Relaxed surfaces of K3Al5Te8 (C2)

Miller indices refer to the conventional cell with roughly a = 12.0 Å, b = 12.1 Å, c = 6.9 Å, beta = 90.1°. A slab's termination, or an adsorbate's site, needn't be the most stable one. Unless it was free, the lattice is the bulk crystal's, which may come from another functional.

A (010) slab (10 Al, 6 K and 16 Te atoms), relaxed in r2SCAN+rVV10 with the first 8 atoms held:
32
Lattice="6.8559 0 0 0.0266 12.0164 0 0 0 27.6962" pbc="T T F"
Te 1.767 2.917 12.862
Te 5.116 9.1 12.862
Al 3.428 0 13.177
K 3.441 6.008 13.844
K 0.013 6.008 13.852
K 0 0 13.969
Te 5.178 3.002 14.902
Te 1.705 9.014 14.902
K 0 0 8.099
K 0.013 6.008 8.143
Te 1.631 2.995 8.791
Te 5.252 9.021 8.791
Te 5.081 0.997 10.794
Al 3.374 3.016 10.782
Te 5.112 4.98 10.835
Te 1.771 7.037 10.835
Al 3.508 9.001 10.782
Te 1.801 11.019 10.794
Al 6.848 2.991 10.909
Al 0.034 9.025 10.909
Te 1.688 1.032 16.888
Al 3.428 2.986 16.865
Te 1.738 5.032 16.87
Te 5.145 6.984 16.87
Al 3.454 9.031 16.865
Te 5.194 10.984 16.888
Al 6.83 3.016 16.988
Al 0.052 9 16.988
Te 5.064 3.137 18.932
Te 1.818 8.88 18.932
Al 3.441 6.008 19.164
K 3.428 0 19.646

A (110) slab (10 Al, 6 K and 16 Te atoms), relaxed in r2SCAN+rVV10 with the first 15 atoms held:
32
Lattice="6.8559 0 0 0.0133 8.5424 0 0 0 31.2178" pbc="T T F"
Te 5.191 7.082 12.058
Al 3.441 3.744 12.978
K 0.013 4.307 13.535
Al 3.459 8.458 13.468
Al 6.865 8.535 13.5
Te 5.102 1.469 14.83
Te 1.727 7.109 14.896
Te 1.692 2.859 16.326
Te 5.155 5.698 16.322
Al 3.424 4.284 17.687
K 0.013 8.541 17.724
K 3.441 8.535 17.718
Al 0.018 4.317 17.763
Te 5.117 2.855 19.162
Te 1.767 5.663 19.225
Te 1.701 2.75 7.692
Te 5.155 5.64 7.687
Al 3.427 4.198 9.049
Al 0.02 4.223 9.093
K 3.454 8.445 9.286
K 0.028 8.453 9.29
Te 5.131 2.781 10.527
Te 1.752 5.583 10.57
Te 1.75 1.389 12.022
Te 1.757 1.446 20.539
Te 5.201 7.146 20.657
Al 3.6 3.584 21.608
Al 0.014 0.087 22.075
Al 3.442 8.528 22.052
K 0.207 4.464 22.193
Te 5.103 1.609 23.332
Te 1.717 7.35 23.585

A (130) slab (15 Al, 9 K and 24 Te atoms), relaxed in r2SCAN+rVV10 with the first 19 atoms held:
48
Lattice="6.8559 0 0 0.0399 19.02 0 0 0 29.1055" pbc="T T F"
Te 1.741 15.255 12.291
Al 3.428 1.722 12.903
Te 5.169 13.354 12.931
Al 3.437 11.477 13.515
Te 5.129 17.878 13.536
Te 5.178 5.118 13.579
Al 0.031 11.473 13.598
K 6.856 1.975 13.653
Te 5.13 9.538 14.192
Te 1.752 7.668 14.822
Al 3.446 5.714 15.457
Al 6.851 5.768 15.52
Te 1.78 12.019 15.51
K 3.455 15.261 15.453
K 6.883 15.264 15.461
Te 1.718 18.448 15.496
Te 1.714 3.867 16.127
Al 3.441 9.355 16.739
Te 5.142 1.966 16.767
Te 1.72 3.295 7.715
K 0.003 0.231 8.231
K 3.423 0.23 8.246
Te 5.162 5.912 8.948
Al 3.436 4.048 9.604
Al 0.034 4.054 9.637
Te 5.183 16.573 9.683
Te 5.148 2.151 10.352
Te 1.705 0.038 11.078
Te 1.754 4.542 11.56
Te 1.696 10.803 11.646
Al 3.473 17.077 11.655
Al 6.849 17.092 11.699
K 3.456 7.659 11.779
K 6.864 7.651 11.804
Al 3.413 0.13 17.338
Te 5.098 6.54 17.333
Al 0.004 0.133 17.426
Te 5.21 12.676 17.439
K 0.057 9.584 17.594
Te 5.137 17.15 17.95
Te 1.782 15.207 18.612
Al 3.475 13.251 19.341
Te 1.753 0.554 19.351
Al 6.868 13.292 19.425
Te 1.744 11.46 20.081
Al 3.372 16.976 20.283
K 6.808 17.093 21.122
Te 5.125 14.047 21.224
